Relaxed structures from a DFT study of the aqueous cleavage of the Si-N bond of Si(NHSiH3)2F-NHSiH3 (a cluster model of silicon nitride) by water; 3 further explicit waters

They can include metastable forms and fragments. Learned potentials proposed many of the starting structures.

The reactants' complex (1 F, 20 H, 3 N, 4 O and 4 Si atoms, singlet), relaxed in B3LYP-D4 in a continuum of water:
32
pbc="F F F"
F -1.061 0.991 2.668
Si -0.55 0.208 1.332
N -1.624 0.63 0.082
Si -2.22 2.197 -0.355
N 1.07 0.722 1.195
Si 2.02 1.716 2.244
N -0.57 -1.49 1.565
Si 0.702 -2.378 2.372
O -1.791 -0.79 -2.694
O 0.03 -2.316 -1.278
O 0.219 0.97 -3.32
O 1.877 -0.316 -1.542
H -1.798 -0.097 -0.617
H -1.908 3.127 0.756
H -1.592 2.715 -1.599
H -3.688 2.163 -0.578
H 1.521 0.455 0.31
H 1.884 1.274 3.654
H 3.438 1.598 1.824
H 1.635 3.153 2.191
H -1.492 -1.932 1.603
H 0.163 -3.721 2.692
H 1.141 -1.715 3.625
H 1.882 -2.517 1.486
H -0.675 -1.874 -1.81
H -1.13 -0.125 -3.011
H -2.189 -1.167 -3.493
H -0.232 -2.153 -0.349
H -0.003 1.838 -2.95
H 0.889 0.59 -2.7
H 2.742 -0.633 -1.844
H 1.307 -1.124 -1.459

The products' complex (1 F, 20 H, 3 N, 4 O and 4 Si atoms, singlet), relaxed in B3LYP-D4 in a continuum of water:
32
pbc="F F F"
F 0.779 1.714 0.983
Si -0.338 0.413 0.848
N -1.684 -1.049 0.655
Si -2.519 -1.114 -0.936
N 0.39 -0.394 2.191
Si 1.776 0.136 3.075
N 1.339 2.001 -2.229
Si 0.032 3.106 -2.568
O -0.245 -3.618 0.744
O 1.359 -2.353 -1.09
O -1.657 1.431 1.045
O 0.123 0.039 -0.714
H -2.364 -0.963 1.419
H -3.833 -1.762 -0.708
H -1.709 -1.946 -1.844
H -2.726 0.247 -1.462
H 0.01 -1.289 2.492
H 1.572 1.426 3.782
H 2.994 0.278 2.233
H 2.056 -0.905 4.101
H 1.747 1.533 -3.042
H -1.019 2.345 -3.284
H 0.414 4.278 -3.401
H -0.486 3.6 -1.271
H 0.237 -3.721 1.577
H 0.414 -3.238 0.112
H 0.951 -1.457 -0.979
H 2.105 2.377 -1.666
H 0.634 0.738 -1.216
H -1.412 2.36 1.159
H -1.219 -1.967 0.802
H 2.28 -2.247 -0.808

An intermediate (1 F, 20 H, 3 N, 4 O and 4 Si atoms, singlet), relaxed in B3LYP-D4 in a continuum of water:
32
pbc="F F F"
F -1.001 -2.164 -0.091
Si -0.195 -0.678 -0.457
N -1.558 0.23 0.148
Si -3.147 -0.439 0.378
N -0.067 -1.137 -2.121
Si -0.609 -2.623 -2.818
N 0.819 1.008 -0.801
Si 2.612 0.876 -0.944
O 1.064 -1.06 0.604
O 0.325 3.113 1.173
O -0.81 1.221 2.842
O 1.722 0.094 3.009
H -1.571 1.229 -0.06
H -3.203 -1.341 1.554
H -3.666 -1.179 -0.8
H -4.056 0.709 0.632
H 0.341 -0.488 -2.79
H -0.26 -2.568 -4.263
H -2.076 -2.833 -2.715
H 0.054 -3.819 -2.236
H 0.626 1.702 -0.048
H 3.181 0.938 0.414
H 3.069 2.04 -1.739
H 2.957 -0.374 -1.645
H 1.022 -1.971 0.931
H 0.43 1.451 -1.642
H -0.088 2.548 1.869
H 1.155 3.425 1.564
H 0.066 0.817 3.045
H -1.093 0.763 2.021
H 2.39 0.785 2.881
H 1.566 -0.276 2.108

An intermediate (1 F, 20 H, 3 N, 4 O and 4 Si atoms, singlet), relaxed in B3LYP-D4 in a continuum of water:
32
pbc="F F F"
F 0.094 -0.565 -2.323
Si -0.152 -0.562 -0.611
N -0.505 -0.474 1.353
Si -2.208 -0.187 1.869
N 1.537 -0.206 -0.352
Si 2.775 -0.431 -1.554
N -0.753 -2.183 -0.677
Si -0.967 -3.142 -2.1
O -0.998 3.324 0.129
O 1.095 1.527 2.764
O -1.242 0.725 -0.732
O 1.7 2.683 0.328
H -0.147 -1.336 1.782
H -2.339 -0.72 3.245
H -2.444 1.268 1.869
H -3.123 -0.908 0.965
H 1.643 1.776 -0.044
H 4.077 -0.276 -0.853
H 2.701 0.593 -2.624
H 2.758 -1.772 -2.192
H -1.011 -2.656 0.186
H 0.299 -3.431 -2.821
H -1.909 -2.537 -3.077
H -1.544 -4.44 -1.658
H -1.151 2.377 -0.103
H -1.366 3.422 1.021
H 0.534 2.132 3.273
H 1.885 -0.3 0.602
H 0.788 3.039 0.219
H -1.479 0.937 -1.647
H 0.074 0.275 1.791
H 1.379 2.048 1.974

An intermediate (1 F, 20 H, 3 N, 4 O and 4 Si atoms, singlet), relaxed in B3LYP-D4 in a continuum of water:
32
pbc="F F F"
F 1.386 -1.443 0.052
Si -0.049 -0.483 0.207
N 0.908 0.988 0.089
Si 2.632 1.05 0.284
N -0.382 -1.16 1.768
Si 0.552 -2.351 2.592
N -0.697 -1.161 -1.25
Si 0.121 -2.218 -2.336
O -1.661 0.57 0.371
O -1.767 2.111 2.527
O 0.41 1.908 -2.6
O -2.179 2.06 -1.736
H 0.438 1.844 0.384
H 3.133 0.397 1.521
H 3.338 0.447 -0.873
H 3.005 2.488 0.352
H -1.242 -0.882 2.236
H 1.936 -1.908 2.903
H -0.135 -2.625 3.884
H 0.66 -3.641 1.86
H -1.636 -0.889 -1.531
H 1.383 -1.645 -2.877
H 0.459 -3.543 -1.75
H -0.793 -2.457 -3.485
H -1.722 1.152 1.183
H -1.899 1.14 -0.426
H -0.915 2.068 2.992
H -2.417 1.798 3.177
H 0.566 1.207 -3.251
H 0.663 1.508 -1.73
H -2.799 1.634 -2.348
H -1.298 2.033 -2.19

An intermediate (1 F, 20 H, 3 N, 4 O and 4 Si atoms, singlet), relaxed in B3LYP-D4 in a continuum of water:
32
pbc="F F F"
F 0.408 -1.252 1.232
Si -0.647 -0.307 0.139
N -0.152 1.117 1.071
Si 0.295 1.046 2.751
N -1.978 -1.298 0.673
Si -1.952 -2.614 1.784
N 0.384 -0.867 -1.214
Si 1.505 -2.2 -1.042
O -1.623 0.632 -1.008
O -0.573 2.327 -2.747
O 1.662 1.213 -2.212
O 2.252 2.238 0.055
H -0.681 1.956 0.831
H 0.209 2.439 3.273
H 1.691 0.585 2.944
H -0.595 0.203 3.588
H -2.876 -1.126 0.226
H -1.535 -2.242 3.16
H -1.095 -3.753 1.364
H -3.348 -3.13 1.873
H -0.168 -0.943 -2.073
H 2.691 -1.794 -0.256
H 1.965 -2.531 -2.419
H 0.922 -3.435 -0.466
H -1.046 1.701 -2.118
H -2.413 1.029 -0.616
H -0.929 2.139 -3.629
H 0.841 1.74 -2.54
H 2.003 1.715 -1.387
H 1.217 0.35 -1.8
H 1.415 1.859 0.443
H 2.154 3.201 0.121

A reactant or product on its own (1 F, 9 H, 2 N, 1 O and 3 Si atoms, singlet), relaxed in B3LYP-D4 in a continuum of water:
16
pbc="F F F"
O -2.011 -1.279 0.917
Si -0.408 -1.053 0.671
F 0.36 -2.198 1.53
N -0.152 -1.232 -0.995
Si 1.091 -0.501 -1.968
N 0.248 0.411 1.24
Si -0.22 2.041 0.859
H -2.351 -1.279 1.825
H -0.768 -1.88 -1.489
H 2.439 -0.746 -1.395
H 0.913 0.97 -2.073
H 1.008 -1.102 -3.319
H 0.948 0.317 1.979
H -1.225 1.964 -0.227
H 0.946 2.841 0.41
H -0.818 2.727 2.034
